Relaxed point defects in BaBi2O6 (P-31m)

Each is one defect in a periodic cell, named by the atoms that it adds and removes. Nearby atoms may have rearranged, and its site needn't be the most stable one. Unless it was free, the lattice is the bulk crystal's, which may come from another functional.

One interstitial B atom (BBa6Bi12O36, charge +1), loosely relaxed in r2SCAN:
55
Lattice="8.4089 4.8549 0 0 9.7098 0 0 0 11.5613" pbc="T T T"
Ba 2.657 4.998 0.019
Ba 5.804 9.776 0.021
Ba 8.363 14.359 0.024
O 4.881 4.791 1.527
O 7.431 6.668 1.543
O 1.615 7.092 1.527
O 4.519 7.954 1.541
O 8.122 9.61 1.536
O 7.061 12.421 1.523
B 2.792 1.617 1.74
O 2.03 2.779 1.695
O 2.166 10.088 1.72
O 4.18 11.41 1.693
Bi 5.603 6.47 2.649
Bi 0.186 3.095 2.819
Bi 5.393 3.137 2.807
Bi 2.825 8.313 2.819
Bi 8.399 11.325 2.812
O 6.218 4.821 3.84
O 3.864 6.742 3.838
O 6.72 7.817 3.852
O 0.715 4.828 4.006
O 1.056 7.91 4.004
O 6.616 11.517 4.001
O 3.862 3.149 4.241
O 0.938 1.774 4.268
O 3.594 9.619 4.266
Bi 2.807 11.322 5.276
Ba 7.998 4.701 5.709
Ba 2.858 5.276 5.709
Ba 5.962 9.439 5.712
O 5.035 4.849 7.354
O 1.671 6.821 7.418
O 7.312 6.794 7.357
O 4.496 7.803 7.36
O 7.878 9.719 7.422
O 2.121 9.783 7.437
O 4.491 11.523 7.447
O 7.288 12.609 7.414
O 1.807 3.002 7.451
Bi 0.021 3.226 8.626
Bi 5.596 3.237 8.621
Bi 5.611 6.478 8.613
Bi 2.815 8.122 8.617
Bi 0.002 6.481 8.665
Bi 2.801 1.624 8.761
O 6.335 4.863 9.765
O 3.847 6.66 9.763
O 6.649 7.911 9.77
O 1.024 1.822 9.868
O 3.875 3.062 9.862
O 0.624 4.846 9.861
O 1.114 7.831 9.857
O 3.519 9.693 9.865
O 6.687 11.613 9.862

One interstitial B atom (BBa6Bi12O36, charge -1), loosely relaxed in r2SCAN:
55
Lattice="8.4089 4.8549 0 0 9.7098 0 0 0 11.5613" pbc="T T T"
B 3.078 10.335 0.579
O 3.993 11.152 1.241
O 5.115 5.021 1.423
O 7.419 6.931 1.517
O 2.125 9.766 1.486
O 4.598 8.016 1.58
O 1.847 6.687 1.746
O 7.917 9.794 1.732
O 7.581 12.715 1.722
O 1.855 3.122 1.822
Bi 5.701 6.516 2.712
Bi 2.92 8.095 2.821
Bi 5.681 12.965 2.804
Bi 0.043 3.287 2.911
Bi 0.113 6.527 2.997
Bi 2.798 1.748 3.096
O 6.386 4.929 3.913
O 0.933 1.686 4.017
O 3.994 6.712 3.956
O 6.659 7.949 3.977
O 3.57 9.731 3.973
O 1.283 7.926 4.116
O 0.759 4.84 4.155
O 6.884 11.649 4.226
O 3.803 2.966 4.35
Ba 2.849 5.115 5.849
Ba 5.674 9.727 5.805
Ba 8.325 14.365 5.836
O 4.512 7.579 7.145
O 5.049 4.602 7.234
O 7.407 6.684 7.332
O 7.264 12.507 7.424
O 1.674 6.847 7.522
O 7.754 9.734 7.477
O 1.795 3.195 7.643
O 1.888 9.903 7.711
O 4.513 11.205 7.792
Bi 5.581 6.335 8.399
Bi 8.33 8.084 8.625
Bi 5.578 12.835 8.638
Bi 0.013 6.476 8.745
Bi 2.671 1.696 8.849
Bi 2.903 8.089 8.786
O 6.411 4.798 9.597
O 3.919 6.291 9.64
O 6.498 7.815 9.644
O 3.838 3.108 9.873
O 0.924 1.957 9.998
O 0.396 4.795 9.995
O 6.669 11.625 9.956
O 1.089 7.674 10.052
O 3.106 10.062 10.804
Ba 8.21 4.757 11.465
Ba 2.734 4.946 11.502
Ba 6.091 9.581 11.496

One interstitial B atom (BBa6Bi12O36, charge -3), loosely relaxed in r2SCAN:
55
Lattice="8.4089 4.8549 0 0 9.7098 0 0 0 11.5613" pbc="T T T"
Ba 8.082 4.792 0.046
Ba 6.054 9.426 0.048
Ba 2.9 4.981 0.067
B 3.138 10.66 0.246
O 4.065 11.46 0.922
O 2.098 10.228 1.039
O 5.305 4.866 1.383
O 4.508 7.738 1.423
O 7.333 6.985 1.513
O 1.685 3.242 1.724
O 1.846 6.238 2.092
O 7.582 9.847 2.083
O 7.952 12.908 2.121
Bi 5.603 6.465 2.699
Bi 2.816 1.825 2.813
Bi 2.758 8.143 2.789
Bi 5.802 12.86 2.834
Bi 8.398 8.093 2.967
Bi 0.163 6.439 3.32
O 3.892 10.053 3.72
O 1.001 1.553 3.841
O 3.701 3.309 3.904
O 6.23 4.891 3.971
O 4.049 6.936 4.005
O 6.685 7.722 4.07
O 0.608 4.626 4.412
O 6.894 11.707 4.497
O 1.39 7.544 4.594
Ba 2.896 5.248 5.701
Ba 5.633 9.576 5.701
Ba 8.274 14.313 5.716
O 5.064 4.617 7.236
O 4.477 7.585 7.223
O 7.379 6.659 7.334
O 1.725 3.181 7.521
O 1.993 9.861 7.523
O 7.622 9.736 7.592
O 4.548 11.265 7.643
O 7.362 12.588 7.563
O 1.686 6.654 7.69
Bi 5.577 6.319 8.432
Bi 8.332 8.059 8.619
Bi 5.577 12.825 8.636
Bi 2.685 1.689 8.679
Bi 2.84 8.064 8.824
Bi 8.392 11.285 8.873
O 3.741 3.216 9.687
O 6.352 4.771 9.662
O 3.971 6.383 9.737
O 6.551 7.739 9.698
O 0.936 1.826 9.863
O 6.575 11.547 10
O 0.432 4.718 10.058
O 1.014 7.69 10.159
O 3.364 10.214 10.506

One interstitial B atom (BBa6Bi12O36, charge -2, atomic moments summing to 0.9 μB), loosely relaxed in r2SCAN:
55
Lattice="8.4089 4.8549 0 0 9.7098 0 0 0 11.5613" pbc="T T T"
B 3.106 10.292 0.502
O 4.052 11.078 1.107
O 5.125 5.005 1.403
O 2.163 9.651 1.356
O 7.429 6.923 1.535
O 4.61 7.979 1.547
O 7.568 12.716 1.723
O 1.814 3.195 1.839
O 1.84 6.672 1.755
O 7.859 9.812 1.784
Bi 5.696 6.505 2.698
Bi 2.93 8.109 2.794
Bi 5.649 12.949 2.818
Bi 0.041 3.3 2.943
Bi 0.108 6.549 3.011
Bi 2.835 1.779 3.173
O 6.391 4.922 3.897
O 3.964 6.652 3.901
O 6.624 7.952 3.973
O 3.604 9.622 4.042
O 0.907 1.776 4.123
O 1.271 7.964 4.091
O 0.718 4.882 4.199
O 6.878 11.681 4.245
O 3.888 3.022 4.468
Ba 2.862 5.109 5.823
Ba 5.674 9.748 5.782
Ba 8.321 14.39 5.806
O 4.528 7.577 7.143
O 5.055 4.612 7.242
O 7.41 6.679 7.346
O 7.269 12.519 7.424
O 1.673 6.824 7.524
O 7.737 9.733 7.487
O 1.791 3.196 7.649
O 1.887 9.908 7.704
O 4.516 11.199 7.8
Bi 5.583 6.339 8.412
Bi 8.329 8.088 8.631
Bi 5.575 12.835 8.635
Bi 0.008 6.476 8.743
Bi 2.899 8.092 8.775
Bi 2.672 1.688 8.862
O 6.415 4.793 9.602
O 3.925 6.3 9.656
O 6.499 7.819 9.654
O 3.831 3.137 9.853
O 6.663 11.619 9.948
O 0.913 1.963 9.999
O 0.406 4.802 9.996
O 1.076 7.687 10.039
O 3.074 10.054 10.694
Ba 8.21 4.765 11.493
Ba 2.744 4.932 11.536
Ba 6.103 9.587 11.519

One interstitial B atom (BBa6Bi12O36, atomic moments summing to 0.8 μB), loosely relaxed in r2SCAN:
55
Lattice="8.4089 4.8549 0 0 9.7098 0 0 0 11.5613" pbc="T T T"
Ba 2.615 5.033 0.06
Ba 5.858 9.773 0.06
Ba 8.356 14.324 0.064
O 4.843 4.793 1.519
O 7.416 6.652 1.524
O 1.607 7.135 1.524
O 4.53 7.962 1.528
O 8.162 9.61 1.541
O 7.03 12.417 1.524
O 2.072 2.785 1.637
O 4.2 11.383 1.641
O 2.17 10.1 1.653
B 2.814 11.328 1.673
Bi 5.597 6.465 2.639
Bi 0.213 3.066 2.813
Bi 5.361 3.134 2.795
Bi 2.831 8.347 2.804
Bi 8.396 11.335 2.834
O 6.177 4.81 3.846
O 3.872 6.782 3.842
O 6.741 7.761 3.864
O 0.685 4.806 4.038
O 1.089 7.934 4.025
O 6.573 11.543 4.02
O 3.789 3.176 4.201
O 3.661 9.667 4.233
O 0.963 1.689 4.265
Bi 2.82 11.316 5.269
Ba 7.981 4.692 5.667
Ba 2.849 5.297 5.662
Ba 5.987 9.422 5.662
O 5.017 4.844 7.365
O 1.678 6.808 7.43
O 7.313 6.786 7.359
O 4.498 7.813 7.363
O 7.861 9.719 7.437
O 7.292 12.629 7.433
O 1.808 3.006 7.471
O 2.115 9.779 7.463
O 4.511 11.509 7.49
Bi 0.02 3.218 8.633
Bi 5.593 3.24 8.642
Bi 5.608 6.478 8.609
Bi 2.816 8.121 8.627
Bi 0 6.485 8.671
Bi 2.804 1.624 8.781
O 6.339 4.872 9.771
O 3.846 6.653 9.765
O 6.643 7.91 9.77
O 1.017 1.808 9.879
O 3.863 3.078 9.879
O 0.606 4.844 9.872
O 1.119 7.823 9.87
O 3.532 9.69 9.879
O 6.695 11.627 9.884

One interstitial B atom (BBa6Bi12O36, charge +2, atomic moments summing to 0.9 μB), loosely relaxed in r2SCAN:
55
Lattice="8.4089 4.8549 0 0 9.7098 0 0 0 11.5613" pbc="T T T"
Ba 2.653 5.002 0.011
Ba 5.808 9.774 0.011
Ba 8.359 14.358 0.017
O 1.63 7.094 1.532
O 8.116 9.599 1.545
O 7.053 12.439 1.531
O 4.847 4.786 1.568
O 7.45 6.644 1.586
O 4.533 7.997 1.589
B 2.791 1.622 1.813
O 2.049 2.792 1.775
O 2.148 10.104 1.788
O 4.178 11.394 1.768
Bi 5.6 6.472 2.669
Bi 5.396 3.132 2.841
Bi 2.811 8.323 2.849
Bi 8.401 11.331 2.796
Bi 0.189 3.103 2.853
O 6.146 4.822 3.894
O 3.88 6.795 3.875
O 6.748 7.773 3.898
O 0.711 4.84 4.008
O 1.045 7.914 4.005
O 6.626 11.517 4.004
O 0.953 1.815 4.387
O 3.89 3.104 4.37
O 3.549 9.618 4.389
Bi 2.798 11.319 5.392
Ba 7.981 4.694 5.694
Ba 2.863 5.292 5.692
Ba 5.974 9.446 5.703
O 5.037 4.855 7.335
O 7.311 6.781 7.34
O 4.508 7.803 7.345
O 2.149 9.825 7.347
O 4.436 11.521 7.348
O 1.832 2.946 7.353
O 1.66 6.851 7.365
O 7.926 9.711 7.365
O 7.267 12.568 7.352
Bi 0.016 3.222 8.577
Bi 5.603 3.235 8.566
Bi 0.003 6.48 8.621
Bi 5.616 6.477 8.613
Bi 2.819 8.112 8.571
Bi 2.803 1.619 8.75
O 6.34 4.843 9.739
O 3.838 6.662 9.743
O 1.03 1.842 9.829
O 3.893 3.05 9.814
O 0.666 4.84 9.793
O 1.096 7.869 9.79
O 6.664 7.916 9.752
O 3.507 9.681 9.823
O 6.661 11.569 9.789

One interstitial Cl atom (Ba6Bi12ClO36, charge -1), loosely relaxed in r2SCAN:
55
Lattice="8.4089 4.8549 0 0 9.7098 0 0 0 11.5613" pbc="T T T"
Ba 8.295 4.807 0.041
Ba 2.823 4.892 0
Cl 2.822 10.281 0.026
O 4.979 4.852 1.677
O 7.323 6.771 1.692
O 4.455 7.875 1.707
O 1.734 3.053 1.755
O 1.719 6.689 1.793
O 7.747 9.725 1.787
O 4.588 11.528 1.781
O 7.356 12.695 1.786
O 1.509 9.653 2.393
Bi 5.595 3.234 2.949
Bi 5.585 6.497 2.875
Bi 2.769 11.305 2.901
Bi 0.004 3.24 2.97
Bi 2.765 8.08 3.014
Bi 8.403 11.325 3.016
O 3.831 3.027 4.087
O 6.265 4.886 4.084
O 3.891 6.674 4.115
O 6.645 7.852 4.113
O 3.619 9.721 4.061
O 1.135 1.999 4.24
O 0.592 4.84 4.21
O 6.679 11.618 4.211
O 1.165 7.634 4.343
Ba 0.001 9.707 5.712
Ba 2.825 4.846 5.779
Ba 5.641 9.705 5.85
O 4.486 7.649 7.228
O 4.509 11.708 7.331
O 5.049 4.839 7.363
O 7.37 6.763 7.357
O 1.809 3.028 7.464
O 1.748 6.662 7.462
O 2.033 9.712 7.485
O 7.771 9.743 7.493
O 7.408 12.71 7.46
Bi 2.878 8.078 8.547
Bi 0.053 3.234 8.613
Bi 5.646 6.473 8.553
Bi 5.641 12.951 8.603
Bi 0.049 6.497 8.701
Bi 2.863 11.304 8.65
O 4.105 9.658 9.203
O 1.054 1.805 9.777
O 3.902 3.047 9.804
O 6.297 4.874 9.785
O 3.923 6.698 9.779
O 6.707 7.837 9.784
O 0.668 4.848 9.888
O 1.19 7.877 9.857
O 6.723 11.628 9.887
Ba 5.746 9.652 11.529

One interstitial Cl atom (Ba6Bi12ClO36, charge +3), loosely relaxed in r2SCAN:
55
Lattice="8.4089 4.8549 0 0 9.7098 0 0 0 11.5613" pbc="T T T"
Ba 5.575 9.645 0
Ba 8.261 14.286 0.1
O 1.614 2.634 1.355
O 4.899 4.732 1.625
O 7.258 6.639 1.674
O 1.579 6.704 1.728
O 4.389 7.704 1.67
O 7.69 9.633 1.69
O 4.438 11.444 1.702
O 7.212 12.531 1.678
O 2.065 9.592 1.785
Bi 5.501 6.346 2.861
Bi 8.198 8.04 2.914
Bi 8.312 11.257 2.95
Bi 5.515 12.854 2.873
Bi 2.718 7.965 2.988
Bi 2.819 11.122 2.988
O 1.019 1.851 3.937
O 3.731 2.967 4.031
O 0.568 4.737 4.103
O 6.188 4.752 4.053
O 3.789 6.54 4.078
O 6.545 7.712 4.112
O 6.567 11.494 4.106
O 0.985 7.747 4.176
O 3.439 9.559 4.204
Ba 8.319 4.874 5.725
Ba 2.803 4.831 5.809
Ba 5.741 9.641 5.778
O 4.75 11.681 7.295
O 5.067 4.929 7.439
O 4.63 7.874 7.404
O 2.183 9.752 7.359
O 1.83 6.707 7.502
O 7.83 9.805 7.527
O 7.511 12.845 7.548
O 1.746 2.989 7.605
O 7.529 6.743 7.57
Bi 3.062 11.328 8.403
Bi 5.717 6.538 8.644
Bi 2.897 8.148 8.58
Bi 5.735 3.331 8.653
Bi 0.034 3.382 8.738
Bi 0.102 6.564 8.724
O 3.885 3.059 9.693
O 3.568 9.819 9.728
O 0.797 4.914 9.928
O 6.262 4.937 9.911
O 4.093 7.009 9.887
O 1.268 7.865 9.923
O 6.795 7.881 9.929
O 6.757 11.653 9.906
O 1.247 1.937 10.359
Cl 2.271 2.468 11.462
Ba 2.964 5.477 11.497

One interstitial Cl atom (Ba6Bi12ClO36, charge +5), loosely relaxed in r2SCAN:
55
Lattice="8.4089 4.8549 0 0 9.7098 0 0 0 11.5613" pbc="T T T"
Ba 2.883 5.473 0.043
Ba 5.706 9.673 0.058
Ba 8.154 14.311 0.142
O 1.855 2.856 0.757
O 4.986 4.807 1.546
O 4.393 11.502 1.646
O 7.178 12.46 1.606
O 7.308 6.72 1.712
O 1.539 6.845 1.703
O 4.4 7.803 1.673
O 7.86 9.654 1.676
O 2.004 9.719 1.823
Bi 5.525 3.202 2.799
Bi 5.499 6.407 2.841
Bi 2.71 8.031 2.973
Bi 8.169 8.109 3.01
Bi 2.878 11.157 3.036
Bi 8.32 11.316 2.968
O 1.077 1.952 3.931
O 3.775 3.029 4.01
O 6.177 4.793 4.006
O 3.75 6.541 4.003
O 6.535 11.543 4.061
O 0.491 4.816 4.199
O 6.513 7.744 4.163
O 0.988 7.81 4.183
O 3.474 9.589 4.21
Ba 8.26 4.918 5.628
Ba 2.827 4.845 5.746
Ba 5.738 9.716 5.785
O 2.168 9.61 7.246
O 5.141 4.939 7.389
O 4.682 7.854 7.428
O 7.589 12.754 7.427
O 1.891 6.558 7.548
O 4.6 11.792 7.455
O 7.799 9.743 7.57
O 7.617 6.625 7.718
O 1.831 3.115 7.769
Bi 2.86 11.183 8.33
Bi 5.882 13.065 8.512
Bi 2.907 8.059 8.56
Bi 0.142 6.507 8.706
Bi 5.716 6.524 8.701
Bi 8.407 8.217 8.816
O 3.625 9.816 9.63
O 6.715 11.655 9.809
O 4.06 6.955 9.906
O 1.223 7.914 9.855
O 6.082 4.842 9.954
O 0.715 4.895 10.005
O 6.8 7.785 10.035
O 1.334 1.711 10.238
O 3.433 2.847 10.498
Cl 2.484 2.015 11.3

One interstitial Cl atom (Ba6Bi12ClO36, atomic moments summing to 0.9 μB), loosely relaxed in r2SCAN:
55
Lattice="8.4089 4.8549 0 0 9.7098 0 0 0 11.5613" pbc="T T T"
Ba 8.381 4.84 0.001
Ba 2.656 5.037 0.006
O 4.885 4.815 1.744
O 7.291 6.744 1.657
O 1.67 6.765 1.744
O 4.461 7.827 1.694
O 7.778 9.731 1.7
O 1.754 3.016 1.755
O 2.084 9.723 1.77
O 7.308 12.732 1.763
O 4.72 11.191 2.117
Bi 5.566 6.468 2.886
Bi 8.391 8.089 2.896
Bi 2.762 1.604 2.991
Bi 5.596 3.235 2.987
Bi 2.772 8.104 2.957
Bi 8.37 11.34 2.962
O 6.633 7.875 4.049
O 1.003 1.852 4.131
O 3.808 3.067 4.117
O 0.605 4.843 4.132
O 6.261 4.889 4.115
O 3.861 6.713 4.122
O 1.067 7.815 4.175
O 3.346 9.698 4.23
O 6.702 11.638 4.232
Ba 8.381 4.843 5.779
Ba 2.747 4.888 5.798
Ba 5.616 9.648 5.762
O 1.653 2.893 7.326
O 5.025 4.839 7.325
O 7.293 6.726 7.387
O 4.497 7.825 7.433
O 2.097 9.646 7.442
O 7.754 9.695 7.431
O 7.358 12.684 7.432
O 1.728 6.656 7.515
O 4.555 11.462 7.452
Bi 5.587 6.438 8.599
Bi 8.399 8.055 8.603
Bi 2.761 11.298 8.574
Bi 5.597 12.932 8.57
Bi 2.793 8.069 8.673
Bi 8.377 11.302 8.667
O 3.633 3.355 9.426
O 1.051 1.806 9.8
O 6.27 4.816 9.789
O 6.688 7.772 9.818
O 3.473 9.718 9.815
O 6.607 11.527 9.812
O 0.576 4.807 9.869
O 3.899 6.709 9.864
O 1.067 7.798 9.902
Ba 5.708 9.502 11.554
Cl 4.163 12.108 11.555

One interstitial Cl atom (Ba6Bi12ClO36, charge +2, atomic moments summing to 0.9 μB), loosely relaxed in r2SCAN:
55
Lattice="8.4089 4.8549 0 0 9.7098 0 0 0 11.5613" pbc="T T T"
Cl 1.427 2.413 0.002
Ba 5.631 9.697 -0.001
Ba 8.244 14.279 0.046
O 1.788 3.07 1.737
O 5.024 4.767 1.678
O 7.38 6.631 1.743
O 1.676 6.7 1.657
O 4.516 7.759 1.654
O 7.717 9.632 1.749
O 2.092 9.703 1.745
O 7.281 12.552 1.695
O 4.529 11.474 1.764
Bi 5.607 6.4 2.891
Bi 2.795 8.015 2.871
Bi 8.403 11.261 2.923
Bi 5.615 12.875 2.941
Bi 8.35 8.05 2.974
Bi 2.838 11.258 2.983
O 3.847 6.612 4.037
O 1.084 1.829 4.094
O 3.871 2.958 4.141
O 0.679 4.794 4.125
O 6.258 4.8 4.112
O 1.082 7.798 4.089
O 6.628 7.783 4.138
O 3.467 9.607 4.113
O 6.706 11.537 4.162
Ba 2.845 4.879 5.802
Ba 0.009 9.657 5.76
Ba 5.631 9.696 5.782
O 5.005 4.882 7.448
O 7.392 6.725 7.418
O 4.559 7.854 7.398
O 2.177 9.743 7.434
O 4.635 11.609 7.424
O 1.77 3 7.466
O 1.771 6.739 7.471
O 7.795 9.784 7.451
O 7.415 12.779 7.522
Bi 0.016 3.276 8.58
Bi 5.65 6.517 8.619
Bi 2.862 8.131 8.635
Bi 2.912 11.342 8.587
Bi 5.656 3.281 8.67
Bi 0.059 6.522 8.689
O 1.066 1.755 9.821
O 3.883 3.051 9.818
O 0.762 4.833 9.816
O 6.734 7.918 9.799
O 3.546 9.76 9.811
O 6.24 4.915 9.881
O 3.982 6.838 9.863
O 1.18 7.838 9.901
O 6.749 11.634 9.906
Ba 3.019 5.112 11.513

One interstitial Cl atom (Ba6Bi12ClO36, charge +4, atomic moments summing to 0.9 μB), loosely relaxed in r2SCAN:
55
Lattice="8.4089 4.8549 0 0 9.7098 0 0 0 11.5613" pbc="T T T"
Cl 2.306 1.916 0.011
Ba 5.692 9.652 -0.001
Ba 8.115 14.22 0.118
O 1.859 2.828 1.138
O 4.972 4.707 1.586
O 1.604 6.711 1.643
O 7.174 12.401 1.617
O 7.337 6.634 1.69
O 4.45 7.747 1.65
O 7.818 9.582 1.653
O 4.417 11.41 1.75
O 2.034 9.695 1.839
Bi 5.524 6.333 2.827
Bi 2.741 7.947 2.905
Bi 8.358 11.234 2.911
Bi 5.555 12.841 2.877
Bi 8.203 8.037 2.969
Bi 2.896 11.109 3.144
O 1.065 1.875 3.964
O 6.26 4.751 4.009
O 3.784 6.492 3.993
O 3.822 2.967 4.124
O 0.599 4.74 4.111
O 6.53 7.711 4.108
O 1.013 7.755 4.102
O 6.616 11.467 4.082
O 3.438 9.475 4.243
Ba 8.351 4.845 5.727
Ba 2.781 4.916 5.826
Ba 5.707 9.642 5.773
O 4.732 11.699 7.316
O 7.397 6.83 7.437
O 2.154 9.771 7.429
O 7.798 9.912 7.437
O 4.992 4.961 7.461
O 1.818 6.77 7.549
O 4.585 7.965 7.487
O 1.712 2.99 7.593
O 7.482 12.91 7.573
Bi 3.046 11.359 8.413
Bi 5.659 6.568 8.65
Bi 8.351 8.302 8.578
Bi 5.695 3.367 8.653
Bi 0.077 6.613 8.725
Bi 2.862 8.189 8.688
O 3.829 3.107 9.716
O 3.511 9.898 9.823
O 0.726 4.894 9.858
O 6.203 4.969 9.914
O 6.828 7.859 9.9
O 6.721 11.688 9.9
O 4.062 7.018 9.952
O 1.211 7.895 9.976
O 1.258 1.861 10.488
Ba 2.946 5.286 11.442

One interstitial Cl atom (Ba12Bi24ClO72, charge +1), relaxed in r2SCAN:
109
Lattice="11.2119 0 -5.7806 -5.606 9.7098 -5.7806 5.606 9.7098 5.7806" pbc="T T T"
Bi 5.592 6.436 -8.614
Bi 2.775 8.063 -8.615
Bi 8.39 8.059 -8.641
Bi 2.78 11.297 -8.641
Bi 8.44 11.277 -8.588
Bi 5.542 12.95 -8.587
O 9.488 3.035 -7.512
O 9.498 6.671 -7.485
O 1.026 7.853 -7.451
O -2.125 9.737 -7.509
O 1.024 11.563 -7.485
O 6.687 11.587 -7.454
O 6.28 4.817 -7.449
O 3.861 6.693 -7.415
O 6.671 7.819 -7.425
O 3.428 9.689 -7.423
O 9.066 9.659 -7.405
O 3.826 12.686 -7.407
O 9.469 12.715 -7.446
O 6.269 14.561 -7.443
O 9.506 16.471 -7.436
Ba 8.418 4.848 -5.78
Ba -0.014 9.716 -5.78
Ba 5.61 9.722 -5.774
Ba 8.422 14.591 -5.749
Ba 11.074 19.185 -5.724
O 7.377 3.001 -4.078
O 4.972 4.877 -4.138
O 1.735 6.744 -4.135
O 7.378 6.712 -4.11
O 10.163 7.846 -4.095
O -1.092 7.891 -4.077
O 4.544 7.873 -4.146
O 2.125 9.748 -4.112
O 7.75 9.712 -4.095
O 10.148 11.54 -4.084
O 4.534 11.568 -4.094
O 1.71 12.726 -4.095
O 7.339 12.716 -4.09
O 10.549 14.547 -4.062
O 4.919 14.561 -4.085
O 7.322 16.407 -4.06
O 10.169 1.8 -4.006
O 10.527 4.828 -4.05
O -3.526 9.71 -4.009
O -1.084 11.529 -4.048
O 10.094 17.488 -4.039
Bi 5.62 3.268 -2.921
Bi 0.016 6.503 -2.921
Bi 5.629 6.502 -2.947
Bi 11.21 6.467 -2.879
Bi 2.813 8.129 -2.946
Bi 8.431 8.104 -2.899
Bi 14.011 8.091 -2.889
Bi 8.404 11.328 -2.89
Bi 2.799 11.355 -2.898
Bi -0.008 12.945 -2.88
Bi 5.604 12.946 -2.89
Bi 11.212 12.919 -2.882
Bi 5.578 16.172 -2.882
O 1.014 1.762 -1.764
O 3.839 3.056 -1.774
O 0.719 4.854 -1.772
O 6.237 4.883 -1.702
O 9.485 6.714 -1.684
O 3.916 6.787 -1.741
O 1.105 7.848 -1.703
O 12.292 7.845 -1.682
O 6.688 7.866 -1.719
O 3.461 9.728 -1.717
O 9.089 9.713 -1.694
O 14.684 9.717 -1.703
O 12.3 11.547 -1.686
O 1.067 11.575 -1.684
O 6.669 11.557 -1.69
O 3.862 12.733 -1.696
O 9.475 12.708 -1.688
O 0.64 14.571 -1.681
O 6.26 14.562 -1.687
O 3.845 16.428 -1.686
O 1.066 17.58 -1.705
Ba 2.936 5.091 -0.055
Cl 1.399 2.428 0.003
Ba 8.38 4.882 0.008
Ba 0.034 9.702 0.008
Ba 5.587 9.68 -0.029
Ba 11.233 9.685 -0.007
Ba 2.766 14.572 -0.007
Ba 8.398 14.553 -0.008
O 10.181 11.587 1.627
O 4.945 14.613 1.625
O 4.933 4.846 1.703
O 1.728 6.695 1.705
O 7.321 6.721 1.683
O 4.5 7.799 1.656
O 10.128 7.851 1.684
O 2.159 9.703 1.682
O 7.739 9.714 1.665
O 13.38 9.681 1.7
O 4.541 11.558 1.666
O 1.73 12.698 1.683
O 7.322 12.687 1.672
O 1.692 16.427 1.702
O 1.782 3.09 1.764
Bi 8.466 11.325 2.809
Bi 5.571 12.997 2.809
Bi 5.603 6.472 2.891
Bi 8.404 8.098 2.881
Bi 2.806 11.329 2.88

One interstitial F atom (Ba6Bi12FO36, charge -1), loosely relaxed in r2SCAN:
55
Lattice="8.4089 4.8549 0 0 9.7098 0 0 0 11.5613" pbc="T T T"
Ba 2.86 4.842 0.058
Ba 5.437 9.714 0.184
O 4.383 7.553 1.546
O 4.367 11.894 1.529
O 2.259 9.705 1.624
O 7.761 9.703 1.626
O 7.327 12.704 1.643
O 1.726 2.959 1.664
O 4.945 4.858 1.739
O 1.729 6.737 1.671
O 7.327 6.706 1.658
Bi 0.011 3.237 2.845
Bi 0.001 6.464 2.841
Bi 5.615 6.478 2.892
Bi 2.825 8.112 2.907
F 4.863 9.737 2.884
Bi 2.828 11.298 2.902
Bi 5.62 12.939 2.882
O 0.703 4.854 4.023
O 1.063 1.919 4.07
O 6.273 4.85 4.095
O 1.049 7.79 4.06
O 6.721 7.822 4.095
O 6.714 11.589 4.091
O 3.943 2.88 4.163
O 3.94 6.825 4.173
O 2.861 9.704 4.348
Ba 5.397 9.711 5.582
Ba 0.126 9.711 5.694
Ba 2.793 4.848 5.751
O 1.721 2.996 7.442
O 1.721 6.711 7.442
O 7.701 9.705 7.437
O 4.9 4.854 7.492
O 7.348 6.657 7.484
O 4.531 7.859 7.468
O 2.154 9.706 7.467
O 4.525 11.563 7.462
O 7.349 12.756 7.473
Bi 8.388 8.095 8.646
Bi 8.384 11.321 8.641
Bi 2.789 1.623 8.664
Bi 5.603 6.474 8.674
Bi 2.793 8.082 8.666
Bi 5.608 12.942 8.667
O 0.714 4.855 9.807
O 1.045 7.857 9.844
O 1.048 1.852 9.852
O 3.862 3.005 9.856
O 6.259 4.852 9.886
O 3.856 6.695 9.861
O 6.655 7.883 9.865
O 3.425 9.709 9.883
O 6.652 11.529 9.859
Ba 0.03 9.712 11.554

One interstitial F atom (Ba6Bi12FO36, charge +1), loosely relaxed in r2SCAN:
55
Lattice="8.4089 4.8549 0 0 9.7098 0 0 0 11.5613" pbc="T T T"
O 1.826 2.104 1.127
O 1.388 3.4 1.405
F 2.259 9.399 1.573
O 4.941 4.762 1.733
O 7.288 6.685 1.715
O 1.729 6.531 1.784
O 4.5 7.717 1.769
O 7.49 9.74 1.85
O 4.65 11.398 1.76
O 7.392 12.736 1.758
Bi 8.276 8.109 2.939
Bi 2.891 11.21 2.896
Bi 8.362 11.295 2.945
Bi 5.636 12.88 2.923
Bi 5.624 6.349 2.953
Bi 2.824 7.825 3.007
O 1.078 1.796 3.911
O 3.824 2.977 4.035
O 3.421 9.568 4.041
O 0.632 4.817 4.141
O 6.286 4.764 4.147
O 1.06 7.847 4.11
O 3.919 6.547 4.206
O 6.647 7.739 4.195
O 6.674 11.557 4.189
Ba 0.012 0.013 5.829
Ba 2.804 4.76 5.863
Ba 5.636 9.673 5.859
O 1.727 2.939 7.432
O 7.348 6.725 7.445
O 2.193 9.689 7.43
O 4.97 4.832 7.475
O 1.762 6.667 7.499
O 4.552 7.834 7.454
O 7.768 9.703 7.495
O 4.553 11.57 7.453
O 7.389 12.723 7.509
Bi 5.632 6.461 8.65
Bi 0.033 3.217 8.675
Bi 0.023 6.462 8.708
Bi 2.823 8.085 8.655
Bi 2.817 11.308 8.657
Bi 5.638 12.923 8.68
O 1.073 1.795 9.83
O 3.879 2.995 9.844
O 0.72 4.83 9.873
O 6.243 4.846 9.898
O 3.946 6.785 9.89
O 1.107 7.848 9.893
O 6.728 7.8 9.879
O 3.475 9.704 9.859
O 6.679 11.519 9.889
Ba 2.965 4.944 11.444
Ba 8.393 4.887 11.53
Ba 5.59 9.584 11.516
